Relaxed structures from a DFT study of an extra Cl atom in amorphous Ru50Ta50

They can include metastable forms, forms that only their symmetry keeps from distorting, and reference structures, such as a clean host or a free molecule. Many lattices were held, and may come from another functional. Learned potentials proposed many of the starting structures, and made any amorphous part.

A cell of the glass after its guest was taken out (50 Ru and 50 Ta atoms), relaxed in r2SCAN:
100
Lattice="11.7586 0.2087 -0.0592 0.2053 11.7459 -0.09 -0.057 -0.0901 11.7183" pbc="T T T"
Ta 6.345 9.313 -0.1
Ta 1.803 10.807 -0.071
Ta 8.94 11.319 -0.067
Ta 3.078 8.227 -0.031
Ru 1.764 1.88 0.068
Ta 2.671 4.772 0.264
Ru 4.237 0.482 0.508
Ru 10.712 3.728 0.636
Ru 11.244 0.657 0.903
Ta 6.354 2.074 0.967
Ta 7.036 6.765 1.099
Ta 11.08 9.605 1.216
Ru 10.109 6.586 1.302
Ru 4.107 9.984 1.517
Ru 5.135 4.615 1.72
Ta 0.937 6.457 1.728
Ru 6.774 11.118 1.681
Ta 8.181 4.45 1.835
Ta 3.588 2.513 2.017
Ta 8.45 8.933 2.115
Ru 2.125 0.207 2.254
Ta 0.667 2.672 2.3
Ta 9.628 2.072 2.37
Ru 1.623 9.053 2.391
Ta 3.823 7.007 2.504
Ru 9.474 11.153 2.658
Ru 2.392 4.558 2.988
Ta 5.75 9.069 3.169
Ru 7.37 1.425 3.255
Ta 0.227 11.323 3.348
Ta 10.776 4.984 3.508
Ru 11.209 7.953 3.491
Ta 4.832 0.451 3.648
Ru 8.82 6.687 3.666
Ta 5.865 3.314 3.753
Ta 6.293 6.241 3.981
Ta 3.088 10.115 4.178
Ru 7.48 10.825 4.303
Ta 1.965 1.616 4.434
Ru 8.523 3.793 4.417
Ta 1.589 6.594 4.545
Ru 10.985 2.063 4.638
Ru 4.149 5.401 4.702
Ta 9.281 8.887 5.028
Ru 10.277 11.205 5.29
Ru 3.813 2.844 5.407
Ru 1.043 4.079 5.382
Ru 6.869 8.257 5.449
Ta 0.712 9.155 5.505
Ta 8.487 1.393 5.638
Ru 5.281 10.362 5.59
Ta 4.088 7.886 5.692
Ru 1.028 11.677 5.941
Ta 8.263 5.735 6.067
Ta 10.892 6.818 6.201
Ru 5.977 1.206 6.27
Ta 10.466 3.819 6.43
Ta 3.371 0.431 6.543
Ta 5.89 3.848 6.679
Ru 7.918 10.591 6.88
Ta 2.896 5.083 7.023
Ru 5.632 6.335 7.075
Ru 1.611 7.438 7.144
Ru 10.68 1.295 7.342
Ru 3.255 9.844 7.424
Ta 1.221 2.346 7.509
Ru 8.305 2.869 7.673
Ta 8.438 7.972 7.73
Ta 10.561 9.938 7.657
Ru 5.939 8.94 7.911
Ru 0.449 5.081 7.995
Ru 4.037 2.478 8.088
Ta 5.729 11.375 8.274
Ru 1.118 11.333 8.416
Ta 9.671 5.656 8.617
Ru 7.215 4.957 8.733
Ta 3.962 7.619 8.748
Ta 8.61 0.462 8.752
Ru 11.216 7.644 8.914
Ru 10.576 3.355 9.318
Ta 1.489 9.048 9.26
Ta 6.277 2.323 9.384
Ta 4.567 4.807 9.371
Ru 1.901 3.422 9.643
Ru 8.059 9.774 9.59
Ta 2.931 0.689 9.706
Ru 2.129 6.272 9.709
Ta 6.701 7.045 9.854
Ta 11.447 1.193 10.133
Ru 4.164 10.022 10.143
Ru 10.967 10.294 10.278
Ru 6.35 0.173 10.699
Ta 11.712 5.433 10.729
Ta 8.745 2.506 10.971
Ru 8.917 5.26 10.995
Ta 9.295 8.017 10.973
Ru 4.145 2.888 11.05
Ru 6.552 4.253 11.25
Ru 4.682 6.376 11.377
Ru 0.457 7.764 11.4
